Relaxed structures: P-6m2 WC(10-10) on I41/a BaWO4(001)

4 cells of WC(10-10) on 1 of BaWO4(001), with [0001] along [100]; the film is strained by −1.0% and −3.5% in the plane and +1.3% along its normal. The learned potential PET-MAD placed the film on the substrate, for up to three pairs of terminations. DFT then relaxed up to 6 Å on each side of the interface, with the rest of the substrate held and the rest of the film rigid, and the same atoms of each slab alone.

The interface (6 Ba, 20 C, 24 O and 26 W atoms), relaxed in r2SCAN+rVV10:
76
Lattice="5.609 0 0 0 5.609 0 0 0 44.8" pbc="T T F"
O 4.385 2.014 7.017
O 1.208 3.602 7.016
Ba 2.805 5.607 7.937
W 5.605 2.802 8.022
O 0.81 1.493 8.956
O 4.795 4.106 8.967
O 3.533 1.507 10.092
O 2.076 4.098 10.091
Ba 0.001 0 11.079
W 2.805 2.803 11.08
O 1.509 2.088 12.078
O 4.1 3.521 12.078
O 4.1 0.717 13.218
O 1.509 4.892 13.218
W 2.804 0 14.218
Ba 0 2.804 14.218
O 2.088 1.295 15.218
O 3.521 4.314 15.218
O 4.892 1.295 16.358
O 0.717 4.314 16.358
W 0 0 17.358
Ba 2.804 2.804 17.358
O 1.295 0.717 18.358
O 4.314 4.892 18.358
O 4.314 2.088 19.498
O 1.295 3.521 19.498
W 0 2.805 20.501
Ba 2.805 5.608 20.474
O 0.747 1.526 21.502
O 4.876 4.094 21.499
O 3.63 1.506 22.544
O 2.003 4.121 22.58
W 2.83 2.808 23.488
Ba 0.014 0.016 23.676
O 1.633 2.027 24.532
O 4.065 3.567 24.503
C 0.11 0.062 26.87
C 2.919 0.063 26.907
C 0.11 2.871 26.979
C 2.916 2.869 27.005
W 1.514 1.459 27.561
W 4.317 1.459 27.587
W 1.515 4.279 27.588
W 4.318 4.278 27.572
C 0.114 1.469 29.294
C 2.914 1.469 29.296
C 0.11 4.269 29.297
C 2.917 4.269 29.298
W 1.513 0.065 30.146
W 4.319 0.065 30.146
W 1.514 2.869 30.15
W 4.319 2.869 30.15
C 0.112 0.066 31.836
C 2.916 0.066 31.836
C 0.112 2.87 31.836
C 2.916 2.87 31.836
W 1.515 1.465 32.699
W 4.32 1.465 32.699
W 1.515 4.269 32.699
W 4.32 4.269 32.699
C 0.112 1.463 34.386
C 2.916 1.463 34.386
C 0.112 4.267 34.386
C 2.916 4.267 34.386
W 1.516 0.06 35.257
W 4.32 0.06 35.257
W 1.516 2.865 35.257
W 4.32 2.865 35.257
C 0.111 0.056 36.958
C 2.916 0.056 36.958
C 0.111 2.86 36.958
C 2.916 2.86 36.958
W 1.515 1.459 37.735
W 4.319 1.459 37.735
W 1.515 4.263 37.735
W 4.319 4.263 37.735

The strained slab of P-6m2 WC(10-10) alone (20 C and 20 W atoms), relaxed in r2SCAN+rVV10:
40
Lattice="5.609 0 0 0 5.609 0 0 0 24" pbc="T T F"
C 0.121 0.07 6.601
C 2.926 0.07 6.601
C 0.121 2.874 6.601
C 2.926 2.874 6.601
W 1.524 1.472 7.242
W 4.328 1.472 7.242
W 1.524 4.277 7.242
W 4.328 4.277 7.242
C 0.121 1.472 8.96
C 2.925 1.472 8.96
C 0.121 4.277 8.96
C 2.925 4.277 8.96
W 1.523 0.07 9.812
W 4.328 0.07 9.812
W 1.523 2.874 9.812
W 4.328 2.874 9.812
C 0.12 0.071 11.502
C 2.925 0.071 11.502
C 0.12 2.876 11.502
C 2.925 2.876 11.502
W 1.524 1.47 12.364
W 4.329 1.47 12.364
W 1.524 4.275 12.364
W 4.329 4.275 12.364
C 0.12 1.468 14.052
C 2.925 1.468 14.052
C 0.12 4.273 14.052
C 2.925 4.273 14.052
W 1.525 0.066 14.922
W 4.329 0.066 14.922
W 1.525 2.87 14.922
W 4.329 2.87 14.922
C 0.12 0.061 16.623
C 2.925 0.061 16.623
C 0.12 2.866 16.623
C 2.925 2.866 16.623
W 1.524 1.464 17.4
W 4.328 1.464 17.4
W 1.524 4.269 17.4
W 4.328 4.269 17.4
